Relaxed structures: Zn0.125Cd0.875Te/MgS0.125Te0.875 on Zn0.25Cd0.75Te(001)

Each layer is strained to the substrate's lattice, and an alloy is one quasirandom cell.

Bulk MgS0.125Te0.875, strained in its (001) plane (16 Mg, 2 S and 14 Te atoms), relaxed in r2SCAN+rVV10:
32
Lattice="9.0764 0 0 0 9.0764 0 0 0 12.4787" pbc="T T T"
Mg 0.024 4.535 0.826
Mg 4.531 4.539 0.803
Mg 0.198 0.029 0.994
Mg 4.356 0 0.966
S 2.304 0.044 2.407
Te 6.788 0.028 2.365
Te 2.297 4.509 2.433
Te 6.793 4.49 2.399
Mg 2.297 7.002 3.747
Mg 2.441 2.095 3.899
Mg 6.801 6.809 3.912
Mg 6.611 2.24 4.043
Te 0.025 2.24 5.363
S 4.494 2.234 5.387
Te 0.055 6.824 5.401
Te 4.498 6.825 5.438
Mg 4.537 0.184 6.831
Mg 4.509 4.338 6.806
Mg -0.001 0.009 6.999
Mg 0.005 4.515 6.969
Te 2.315 0.032 8.515
Te 6.76 0.027 8.52
Te 2.306 4.503 8.515
Te 6.753 4.525 8.521
Mg 2.281 6.807 10.081
Mg 2.277 2.268 10.155
Mg 6.81 2.261 10.169
Mg 6.778 6.836 10.156
Te 0.024 2.231 11.763
Te 4.524 2.223 11.765
Te 0.027 6.862 11.754
Te 4.497 6.852 11.758

A superlattice of the two layers (20 Cd, 24 Mg, 4 S, 44 Te and 4 Zn atoms), relaxed in r2SCAN:
96
Lattice="9.0764 0 0 0 9.0764 0 0 0 38.368" pbc="T T T"
Cd 4.521 4.36 0.631
Cd 4.561 0.157 0.729
Cd 0.009 4.499 0.745
Zn 9.055 0.057 0.84
Te 2.198 0.04 2.307
Te 6.876 0.128 2.389
Te 6.769 4.398 2.391
Te 2.304 4.501 2.366
Cd 6.785 6.801 3.928
Zn 6.821 2.264 3.997
Cd 2.29 6.828 3.96
Cd 2.261 2.249 4.057
Te 4.656 2.264 5.579
Te 8.961 2.276 5.589
Te 9.069 6.798 5.609
Te 4.545 6.803 5.655
Cd 4.556 0.019 7.304
Cd 9.056 0.003 7.279
Cd 4.557 4.51 7.323
Cd 9.06 4.532 7.301
Te 2.259 0.005 8.965
Te 2.255 4.537 8.995
Te 6.824 4.543 9.023
Te 6.815 9.073 8.992
Cd 2.239 2.257 10.68
Cd 6.836 2.253 10.681
Cd 2.237 6.824 10.695
Cd 6.832 6.825 10.694
Te 4.542 2.279 12.323
Te 4.548 6.796 12.346
Te 9.07 2.18 12.412
Te 9.058 6.911 12.439
Cd 4.568 0.01 14.003
Zn 9.052 0.024 13.98
Cd 4.598 4.526 14.036
Cd 9.028 4.532 14.006
Te 2.158 9.071 15.497
Te 6.922 0.091 15.608
Te 2.264 4.556 15.615
Te 6.826 4.448 15.792
Cd 2.25 2.241 17.209
Cd 2.219 6.848 17.243
Zn 6.848 2.198 17.259
Cd 6.862 6.879 17.303
Te 4.624 2.193 18.761
Te 9.01 2.215 18.842
Te 4.511 6.876 18.894
Te 0.036 6.868 19.038
Mg 4.551 4.502 20.327
Mg 4.364 0.038 20.549
Mg -0.001 4.475 20.462
Mg 0.19 0.084 20.655
S 2.324 0.066 22.016
Te 6.769 0.058 22
Te 2.327 4.467 21.996
Te 6.76 4.481 22.016
Mg 2.305 6.983 23.321
Mg 2.463 2.095 23.533
Mg 6.787 6.818 23.511
Mg 6.61 2.252 23.695
Te 0.039 2.243 24.995
S 4.498 2.233 25.043
Te 0.058 6.829 24.993
Te 4.487 6.829 25.05
Mg 4.507 4.346 26.437
Mg 4.534 0.178 26.485
Mg 0.004 0.004 26.63
Mg 0.015 4.529 26.587
Te 2.311 0.022 28.172
Te 6.767 0.02 28.169
Te 2.306 4.515 28.155
Te 6.762 4.514 28.152
Mg 2.272 2.276 29.796
Mg 6.801 2.256 29.83
Mg 2.289 6.801 29.759
Mg 6.787 6.819 29.797
Te 0.024 2.236 31.421
Te 4.511 2.242 31.44
Te 0.026 6.849 31.42
Te 4.512 6.833 31.427
Mg 0.019 4.527 32.991
Mg 4.519 4.544 33.002
Mg 0.201 0.029 33.133
Mg 4.346 9.07 33.101
Te 6.79 0.036 34.492
S 2.296 0.029 34.551
Te 2.267 4.517 34.637
Te 6.807 4.495 34.592
Mg 2.251 7.022 35.947
Mg 2.443 2.065 36.067
Mg 6.83 6.843 36.066
Mg 6.615 2.218 36.213
S 4.494 2.214 37.485
Te 0.024 2.13 37.561
Te 4.512 6.837 37.566
Te 0.023 6.951 37.664
